Relaxed structures from a DFT study of the aqueous equilibrium [Ru(H2O)6]³⁺ + CN⁻ ⇌ [Ru(CN)(H2O)5]²⁺ + H2O; ligand, in any protonation state: cyanide

They can include metastable forms and fragments. Learned potentials proposed many of the starting structures.

A dissolved species (1 C, 10 H, 1 N, 5 O and 1 Ru atoms, charge +2, doublet), relaxed in B3LYP-D4 in a continuum of water:
18
pbc="F F F"
Ru -0.053 -0.11 0.081
C 0.142 -0.525 -1.774
N 0.268 -0.788 -2.902
O -0.575 1.911 -0.314
O 1.904 0.522 0.225
O -2.08 -0.492 0.034
O 0.369 -1.873 0.672
O -0.327 0.343 2.184
H 0.375 -1.013 -3.885
H -0.206 2.34 -1.105
H -0.451 2.532 0.424
H 2.563 0.091 -0.348
H 2.26 0.492 1.132
H -2.47 -0.649 0.914
H -2.397 -1.209 -0.544
H 0.588 -2.498 -0.039
H -0.015 1.221 2.464
H 0.105 -0.293 2.782

A dissolved species (1 C, 10 H, 1 N, 5 O and 1 Ru atoms, charge +2, doublet), relaxed in B3LYP-D4 in a continuum of water:
18
pbc="F F F"
Ru 0.135 0.137 0.076
C -1.04 -0.332 1.507
N -1.754 -0.605 2.387
O 0.646 1.801 0.855
O -1.388 1.003 -1.01
O -0.247 -1.665 -0.981
O 1.724 -0.834 0.967
O 1.517 0.653 -1.514
H -2.139 1.383 -0.521
H 0.209 2.006 1.698
H 1.743 1.599 -1.544
H -0.044 -1.645 -1.932
H -1.087 1.687 -1.636
H 1.537 -1.662 1.445
H 2.458 -1.022 0.353
H 1.226 0.423 -2.413
H -1.123 -2.078 -0.892
H -2.371 -0.848 3.154

A dissolved species (1 C, 10 H, 1 N, 5 O and 1 Ru atoms, charge +2, doublet), relaxed in B3LYP-D4 in a continuum of water:
18
pbc="F F F"
Ru -0.01 -0.056 -0.189
C -1.756 -0.234 0.567
N -2.824 -0.338 1.019
O 0.546 -1.942 0.426
O -0.366 1.907 -0.725
O 0.815 0.685 1.621
O -0.533 -0.671 -1.917
O 1.98 0.096 -1.034
H -1.469 -0.92 -1.994
H -0.139 -2.633 0.469
H 0.413 0.411 2.462
H 1.99 0.144 -2.006
H -0.915 2.446 -0.128
H 0.442 2.422 -0.905
H 1.776 0.572 1.722
H 2.51 0.851 -0.726
H 1.29 -2.315 -0.082
H -3.752 -0.425 1.419

A dissolved species (1 C, 10 H, 1 N, 5 O and 1 Ru atoms, charge +2, doublet), relaxed in B3LYP-D4 in a continuum of water:
18
pbc="F F F"
Ru -0.01 0.028 0.262
C -0.082 -1.867 0.035
N -0.132 -3.024 -0.087
O 0.122 2.176 0.535
O -2.063 0.198 0.126
O 2.052 0.024 0.317
O -0.105 -0.055 2.166
O 0.079 0.391 -1.823
H -0.177 -4.031 -0.195
H -0.198 2.477 1.403
H -0.357 2.708 -0.123
H -2.375 1.099 -0.075
H -2.523 -0.403 -0.487
H 2.522 -0.63 -0.23
H 2.453 0.892 0.129
H -0.142 -0.954 2.532
H 0.452 1.251 -2.087
H 0.484 -0.278 -2.4

A dissolved species (1 C, 10 H, 1 N, 5 O and 1 Ru atoms, charge +2, doublet), relaxed in B3LYP-D4 in a continuum of water:
18
pbc="F F F"
Ru -0.02 0.002 -0.18
C 0.221 0.101 -2.134
N 0.367 0.158 -3.293
O -1.429 1.465 -0.229
O -0.284 -0.043 1.985
O 1.452 1.368 0.127
O -1.508 -1.374 -0.368
O 1.338 -1.504 -0.052
H 0.376 -0.573 2.465
H -1.427 2.113 -0.956
H 1.715 -1.7 0.825
H -1.652 -1.96 0.397
H 1.669 2.013 -0.57
H 2.057 -1.557 -0.707
H -1.149 -0.376 2.282
H -1.602 1.944 0.602
H 1.434 1.841 0.979
H -1.556 -1.92 -1.174

A dissolved species (1 C, 10 H, 1 N, 5 O and 1 Ru atoms, charge +2, doublet), relaxed in B3LYP-D4 in a continuum of water:
18
pbc="F F F"
Ru -0.079 -0.122 0.12
C -0.137 -1.53 1.497
N -0.175 -2.364 2.316
O -0.869 1.239 1.407
O -0.004 1.402 -1.44
O 0.67 -1.419 -1.25
O 1.791 0.431 0.689
O -1.968 -0.573 -0.491
H -0.751 1.115 2.366
H -0.708 2.179 1.203
H 0.611 2.134 -1.263
H -0.86 1.823 -1.628
H 1.183 -2.191 -0.952
H 1.127 -1.029 -2.018
H 2.333 0.903 0.03
H 2.365 -0.212 1.143
H -2.316 -1.469 -0.33
H -2.212 -0.316 -1.399

A dissolved species (1 C, 10 H, 1 N, 5 O and 1 Ru atoms, charge +2, doublet), relaxed in B3LYP-D4 in a continuum of water:
18
pbc="F F F"
Ru -0.168 -0.002 0.032
C -2.134 0.121 0.069
N -3.301 0.189 0.094
O -0.013 1.351 1.54
O -0.044 1.466 -1.364
O -0.188 -1.482 1.426
O 2.011 -0.086 -0.026
O -0.239 -1.401 -1.443
H 0.806 1.94 -1.428
H 0.828 1.836 1.619
H 0.584 -2.077 1.451
H 0.555 -1.503 -2
H 2.434 -0.182 0.845
H -0.739 1.984 1.688
H -1.019 -1.442 -2.025
H 2.377 -0.804 -0.572
H -0.989 -2.025 1.538
H -0.761 2.119 -1.446

A dissolved species (1 C, 10 H, 1 N, 5 O and 1 Ru atoms, charge +2, doublet), relaxed in B3LYP-D4 in a continuum of water:
18
pbc="F F F"
Ru 0.062 -0.086 0.153
C 0.206 -1.008 1.889
N 0.291 -1.554 2.92
O 1.865 0.821 0.415
O -1.748 -0.937 -0.206
O 1.014 -1.604 -0.805
O -0.116 0.877 -1.794
O -0.857 1.504 1.024
H -0.765 1.6 -1.835
H 2.019 1.634 -0.1
H -1.381 1.372 1.835
H 0.884 -1.661 -1.769
H -2.021 -1.004 -1.14
H 0.713 1.254 -2.135
H -1.356 2.103 0.438
H -1.984 -1.774 0.234
H 0.975 -2.508 -0.442
H 2.197 0.972 1.318

A dissolved species (1 C, 10 H, 1 N, 5 O and 1 Ru atoms, charge +2, doublet), relaxed in B3LYP-D4 in a continuum of water:
18
pbc="F F F"
Ru 0.092 -0.133 -0.103
C -1.791 -0.44 -0.212
N -2.937 -0.634 -0.286
O -0.152 1.569 1.141
O 0.253 -1.304 1.589
O 0.549 -1.606 -1.225
O 0.061 1.189 -1.684
O 2.23 0.178 0.068
H -3.936 -0.799 -0.347
H 0.623 1.827 1.669
H -0.921 1.613 1.734
H 1.055 -1.129 2.115
H -0.496 -1.318 2.211
H -0.209 -2.121 -1.549
H -0.614 1.064 -2.374
H 0.917 1.278 -2.141
H 2.747 -0.333 -0.579
H 2.526 1.1 -0.027

A dissolved species (1 C, 10 H, 1 N, 5 O and 1 Ru atoms, charge +2, doublet), relaxed in B3LYP-D4 in a continuum of water:
18
pbc="F F F"
Ru -0.18 0.045 -0.056
C -1.728 0.059 -1.275
N -2.647 0.07 -1.998
O 1.085 -0.341 -1.598
O -0.425 -1.936 0.31
O 0.121 2.039 -0.32
O -1.366 0.486 1.539
O 1.515 -0.023 1.315
H 0.749 -0.789 -2.396
H 1.952 -0.73 -1.38
H 0.346 -2.413 0.668
H -0.845 -2.502 -0.363
H -0.174 2.463 -1.146
H 1.012 2.376 -0.112
H -1.019 0.262 2.422
H -2.307 0.236 1.515
H 1.52 0.683 1.984
H 2.389 0.016 0.89

A dissolved species (1 C, 10 H, 1 N, 5 O and 1 Ru atoms, charge +2, doublet), relaxed in B3LYP-D4 in a continuum of water:
18
pbc="F F F"
Ru -0.157 0.176 0.145
C 1.265 1.305 -0.451
N 2.125 2.001 -0.818
O 0.594 0.1 2.065
O -0.972 0.074 -1.746
O 0.934 -1.594 -0.267
O -1.753 -1.099 0.868
O -1.308 1.625 0.612
H -1.9 -1.909 0.35
H 0.407 -2.405 -0.376
H -0.941 2.508 0.441
H 1.562 0.075 2.172
H -1.572 -0.682 -1.879
H -0.362 0.088 -2.506
H -2.617 -0.653 0.914
H 0.232 -0.632 2.598
H 1.586 -1.585 -0.988
H 2.877 2.604 -1.135

A dissolved species with 12 outer waters (1 C, 34 H, 1 N, 17 O and 1 Ru atoms, charge +2, doublet), relaxed in B3LYP-D4 in a continuum of water:
54
pbc="F F F"
Ru -0.189 -0.637 -0.371
C 0.024 -0.309 -2.291
N 0.161 -0.135 -3.442
O -1.591 0.807 -0.145
O -0.388 -1.03 1.776
O 1.25 0.763 0.035
O -1.697 -1.967 -0.715
O 1.192 -2.133 -0.454
H 0.342 -1.619 2.083
H -1.625 1.556 -0.83
H 1.551 -2.379 0.442
H -2.253 -2.105 0.101
H 1.249 1.542 -0.595
H 1.973 -2.032 -1.087
H -1.23 -1.514 1.947
H -1.586 1.217 0.767
H 1.238 1.118 0.978
H -2.319 -1.713 -1.47
O 3.372 -0.33 2.73
H 3.783 -0.18 1.845
H 4.098 -0.312 3.373
O 3.964 0.024 0.047
H 3.038 0.344 -0.032
H 4.52 0.787 -0.178
O -3.772 0.232 2.699
H -2.968 0.795 2.633
H -4.443 0.692 2.172
O 1.188 2.748 -1.732
H 1.627 3.577 -1.478
H 1.632 2.464 -2.548
O 1.343 1.52 2.548
H 1.724 2.403 2.679
H 2.062 0.885 2.793
O -2.884 -2.09 1.673
H -3.265 -2.856 2.126
H -3.332 -1.279 2.037
O -2.407 0.968 -3.963
H -1.497 0.614 -4.074
H -2.722 1.195 -4.851
O -1.627 2.699 -1.913
H -0.658 2.82 -2.007
H -1.919 2.223 -2.723
O 3.325 -1.812 -1.928
H 3.131 -1.346 -2.757
H 3.734 -1.134 -1.339
O -1.465 1.804 2.322
H -0.523 1.647 2.554
H -1.603 2.76 2.409
O 1.865 -2.485 2.107
H 2.043 -3.313 2.578
H 2.508 -1.809 2.441
O -3.369 -1.259 -2.598
H -3.084 -0.471 -3.12
H -3.522 -1.957 -3.254
